Relaxed structures from a DFT study of these cases:
- Sb in place of one Ru atom in the top plane of the stepped Ru(10-15) surface
- Sb in place of one Ru atom 0.8 Å below the stepped Ru(10-15) surface
- Sb in place of one Ru atom 2.3 Å below the stepped Ru(10-15) surface
- Sb in place of one Ru atom 3.9 Å below the stepped Ru(10-15) surface

They can include metastable forms, forms that only their symmetry keeps from distorting, and reference structures, such as a clean host or a free molecule. Many lattices were held, and may come from another functional. Learned potentials proposed many of the starting structures, and made any amorphous part.

A slab (77 Ru and 1 Sb atoms), relaxed in rev-vdW-DF2 with the first 21 atoms held:
78
Lattice="12.5576 0 0 -0.8766 8.0795 0 0 0 23.3" pbc="T T F"
Ru 1.042 0.113 5.5
Ru 0.75 2.806 5.5
Ru 0.458 5.499 5.5
Ru 6.737 2.093 5.634
Ru 6.444 4.787 5.634
Ru 6.152 7.48 5.634
Ru 11.262 1.222 6.303
Ru 10.97 3.915 6.303
Ru 10.678 6.608 6.303
Ru 4.691 0.509 6.437
Ru 4.399 3.202 6.437
Ru 4.107 5.895 6.437
Ru 8.925 2.331 7.106
Ru 8.632 5.024 7.106
Ru 8.34 7.717 7.106
Ru 2.354 1.618 7.24
Ru 2.061 4.311 7.24
Ru 1.769 7.004 7.24
Ru 6.879 0.746 7.909
Ru 6.587 3.439 7.909
Ru 6.295 6.133 7.909
Ru 0.292 0.03 7.945
Ru 0.003 2.725 7.944
Ru -0.291 5.416 7.944
Ru 4.543 1.851 8.668
Ru 4.239 4.546 8.656
Ru 3.958 7.245 8.668
Ru 10.531 1.144 8.795
Ru 10.239 3.836 8.793
Ru 9.946 6.53 8.792
Ru 2.495 0.27 9.493
Ru 2.206 2.965 9.495
Ru 1.912 5.656 9.495
Ru 8.196 2.255 9.614
Ru 7.904 4.945 9.62
Ru 7.612 7.637 9.615
Ru 0.143 1.376 10.25
Ru -0.437 6.763 10.25
Ru -0.138 4.074 10.253
Ru 6.144 0.666 10.445
Ru 5.854 3.359 10.423
Ru 5.562 6.053 10.422
Ru 10.376 2.485 11.095
Ru 10.082 5.183 11.093
Ru 9.793 7.88 11.094
Ru 3.793 1.766 11.226
Ru 3.511 4.467 11.239
Ru 3.208 7.166 11.226
Ru 8.345 0.906 11.898
Ru 8.048 3.599 11.908
Ru 7.755 6.291 11.907
Ru 1.758 0.19 12.028
Ru 1.456 2.884 12.018
Ru 1.166 5.576 12.019
Ru 6 2.027 12.703
Ru 5.704 4.706 12.662
Ru 5.418 7.384 12.703
Ru 11.993 1.303 12.808
Ru 11.699 3.996 12.806
Ru 11.4 6.693 12.809
Ru 3.932 0.425 13.543
Ru 3.616 3.115 13.495
Ru 3.326 5.807 13.494
Ru 9.619 2.411 13.659
Ru 9.328 5.1 13.654
Ru 9.036 7.79 13.658
Ru 1.559 1.528 14.241
Ru 1.263 4.226 14.228
Ru 0.964 6.919 14.241
Ru 7.553 0.818 14.369
Ru 7.372 3.475 14.36
Ru 7.069 6.263 14.36
Ru 11.862 2.655 14.955
Ru 11.566 5.34 14.957
Ru 11.281 8.043 14.957
Ru 5.328 1.864 15.145
Ru 4.728 7.397 15.144
Sb 5.013 4.63 15.447

A slab (77 Ru and 1 Sb atoms), relaxed in rev-vdW-DF2 with the first 21 atoms held:
78
Lattice="12.5576 0 0 -0.8766 8.0795 0 0 0 23.3" pbc="T T F"
Ru 1.042 0.113 5.5
Ru 0.75 2.806 5.5
Ru 0.458 5.499 5.5
Ru 6.737 2.093 5.634
Ru 6.444 4.787 5.634
Ru 6.152 7.48 5.634
Ru 11.262 1.222 6.303
Ru 10.97 3.915 6.303
Ru 10.678 6.608 6.303
Ru 4.691 0.509 6.437
Ru 4.399 3.202 6.437
Ru 4.107 5.895 6.437
Ru 8.925 2.331 7.106
Ru 8.632 5.024 7.106
Ru 8.34 7.717 7.106
Ru 2.354 1.618 7.24
Ru 2.061 4.311 7.24
Ru 1.769 7.004 7.24
Ru 6.879 0.746 7.909
Ru 6.587 3.439 7.909
Ru 6.295 6.133 7.909
Ru 0.291 0.029 7.95
Ru 0 2.724 7.951
Ru -0.291 5.416 7.95
Ru 4.533 1.854 8.651
Ru 4.242 4.551 8.658
Ru 3.951 7.238 8.657
Ru 10.53 1.144 8.793
Ru 10.238 3.837 8.793
Ru 9.943 6.529 8.797
Ru 2.493 0.27 9.489
Ru 2.201 2.962 9.49
Ru 1.916 5.656 9.499
Ru 8.193 2.252 9.617
Ru 7.894 4.947 9.613
Ru 7.603 7.635 9.613
Ru 0.145 1.377 10.258
Ru -0.148 4.07 10.257
Ru -0.44 6.764 10.255
Ru 6.136 0.666 10.415
Ru 5.845 3.359 10.413
Ru 5.56 6.052 10.435
Ru 10.373 2.49 11.089
Ru 10.081 5.184 11.089
Ru 9.788 7.872 11.088
Ru 3.794 1.771 11.233
Ru 3.506 4.466 11.228
Ru 3.213 7.16 11.229
Ru 8.338 0.904 11.892
Ru 8.047 3.6 11.893
Ru 7.719 6.288 11.924
Ru 1.755 0.188 12.008
Ru 1.47 2.884 12.012
Ru 1.17 5.575 12.009
Ru 5.998 2.014 12.685
Ru 5.725 4.716 12.665
Ru 5.435 7.394 12.665
Ru 11.979 1.292 12.827
Ru 11.689 4.006 12.828
Ru 11.398 6.688 12.837
Ru 3.92 0.435 13.545
Ru 3.631 3.11 13.545
Ru 3.334 5.81 13.518
Ru 9.631 2.408 13.649
Ru 9.394 5.061 13.621
Ru 9.091 7.844 13.621
Ru 1.574 1.533 14.218
Ru 1.285 4.225 14.222
Ru 1.01 6.913 14.223
Ru 7.561 0.891 14.359
Ru 7.283 3.451 14.358
Sb 7.293 6.242 14.944
Ru 11.887 2.654 14.973
Ru 11.633 5.349 14.99
Ru 11.345 8.048 14.988
Ru 5.313 1.94 15.122
Ru 5.033 4.636 15.076
Ru 4.745 7.324 15.075

A slab (77 Ru and 1 Sb atoms), relaxed in rev-vdW-DF2 with the first 21 atoms held:
78
Lattice="12.5576 0 0 -0.8766 8.0795 0 0 0 23.3" pbc="T T F"
Ru 1.042 0.113 5.5
Ru 0.75 2.806 5.5
Ru 0.458 5.499 5.5
Ru 6.737 2.093 5.634
Ru 6.444 4.787 5.634
Ru 6.152 7.48 5.634
Ru 11.262 1.222 6.303
Ru 10.97 3.915 6.303
Ru 10.678 6.608 6.303
Ru 4.691 0.509 6.437
Ru 4.399 3.202 6.437
Ru 4.107 5.895 6.437
Ru 8.925 2.331 7.106
Ru 8.632 5.024 7.106
Ru 8.34 7.717 7.106
Ru 2.354 1.618 7.24
Ru 2.061 4.311 7.24
Ru 1.769 7.004 7.24
Ru 6.879 0.746 7.909
Ru 6.587 3.439 7.909
Ru 6.295 6.133 7.909
Ru 0.292 0.023 7.942
Ru -0.001 2.73 7.942
Ru -0.29 5.417 7.954
Ru 4.539 1.853 8.663
Ru 4.247 4.55 8.66
Ru 3.957 7.24 8.664
Ru 10.532 1.142 8.809
Ru 10.24 3.84 8.784
Ru 9.949 6.527 8.785
Ru 2.5 0.267 9.493
Ru 2.205 2.965 9.492
Ru 1.918 5.657 9.495
Ru 8.178 2.252 9.618
Ru 7.891 4.942 9.611
Ru 7.597 7.637 9.616
Ru 0.17 1.379 10.195
Ru -0.142 4.066 10.254
Ru -0.436 6.766 10.255
Ru 6.161 0.665 10.438
Ru 5.856 3.361 10.429
Ru 5.557 6.05 10.43
Ru 10.335 2.512 11.053
Ru 10.08 5.181 11.079
Ru 9.757 7.843 11.054
Ru 3.791 1.769 11.241
Ru 3.505 4.455 11.233
Ru 3.212 7.17 11.234
Ru 8.36 0.908 11.932
Ru 8.051 3.585 11.921
Ru 7.752 6.303 11.919
Ru 1.798 0.158 12.028
Ru 1.499 2.918 12.029
Ru 1.167 5.574 12.024
Ru 6.003 2.014 12.7
Ru 5.705 4.706 12.701
Ru 5.423 7.395 12.698
Sb 11.949 1.297 12.828
Ru 11.687 4.066 12.834
Ru 11.412 6.613 12.834
Ru 3.342 5.807 13.532
Ru 3.916 0.422 13.554
Ru 3.628 3.118 13.551
Ru 9.366 5.104 13.604
Ru 9.551 2.455 13.78
Ru 8.982 7.731 13.78
Ru 1.288 4.237 14.244
Ru 0.999 6.904 14.245
Ru 1.614 1.534 14.288
Ru 7.553 0.818 14.383
Ru 7.248 3.493 14.381
Ru 6.957 6.216 14.378
Ru 11.796 2.731 15.04
Ru 11.629 5.347 15.028
Ru 11.234 7.942 15.039
Ru 5.303 1.934 15.125
Ru 5.02 4.631 15.128
Ru 4.724 7.318 15.119

A slab (77 Ru and 1 Sb atoms), relaxed in rev-vdW-DF2 with the first 21 atoms held:
78
Lattice="12.5576 0 0 -0.8766 8.0795 0 0 0 23.3" pbc="T T F"
Ru 1.042 0.113 5.5
Ru 0.75 2.806 5.5
Ru 0.458 5.499 5.5
Ru 6.737 2.093 5.634
Ru 6.444 4.787 5.634
Ru 6.152 7.48 5.634
Ru 11.262 1.222 6.303
Ru 10.97 3.915 6.303
Ru 10.678 6.608 6.303
Ru 4.691 0.509 6.437
Ru 4.399 3.202 6.437
Ru 4.107 5.895 6.437
Ru 8.925 2.331 7.106
Ru 8.632 5.024 7.106
Ru 8.34 7.717 7.106
Ru 2.354 1.618 7.24
Ru 2.061 4.311 7.24
Ru 1.769 7.004 7.24
Ru 6.879 0.746 7.909
Ru 6.587 3.439 7.909
Ru 6.295 6.133 7.909
Ru -0.011 2.727 7.948
Ru -0.303 5.414 7.948
Ru 0.295 0.029 7.956
Ru 4.249 4.549 8.609
Ru 4.535 1.854 8.661
Ru 3.95 7.241 8.662
Ru 10.522 1.142 8.796
Ru 10.237 3.833 8.799
Ru 9.943 6.533 8.796
Ru 2.491 0.271 9.493
Ru 2.167 2.946 9.463
Ru 1.869 5.665 9.466
Ru 8.189 2.263 9.625
Ru 7.893 4.943 9.623
Ru 7.607 7.627 9.624
Ru 0.133 1.369 10.259
Ru -0.149 4.07 10.256
Ru -0.448 6.767 10.257
Ru 5.901 3.333 10.434
Ru 5.601 6.09 10.434
Ru 6.132 0.665 10.451
Ru 10.371 2.484 11.097
Ru 10.076 5.182 11.098
Ru 9.784 7.877 11.1
Ru 3.803 1.706 11.255
Sb 3.516 4.471 11.287
Ru 3.203 7.231 11.255
Ru 8.335 0.904 11.915
Ru 8.06 3.602 11.922
Ru 7.767 6.289 11.92
Ru 1.753 0.189 12.036
Ru 1.407 2.866 12.055
Ru 1.109 5.581 12.055
Ru 6.017 2.015 12.735
Ru 5.432 7.401 12.734
Ru 11.985 1.305 12.83
Ru 11.683 3.994 12.843
Ru 5.76 4.711 12.779
Ru 11.397 6.687 12.831
Ru 3.937 0.427 13.572
Ru 9.635 2.399 13.654
Ru 3.642 3.097 13.681
Ru 9.337 5.104 13.662
Ru 3.345 5.833 13.677
Ru 9.051 7.799 13.654
Ru 1.555 1.533 14.26
Ru 1.257 4.223 14.274
Ru 0.97 6.911 14.26
Ru 7.571 0.822 14.393
Ru 7.317 3.503 14.401
Ru 7.018 6.225 14.401
Ru 11.869 2.646 14.994
Ru 11.576 5.352 14.993
Ru 11.273 8.038 14.987
Ru 5.357 1.932 15.164
Ru 5.071 4.636 15.177
Ru 4.77 7.334 15.164
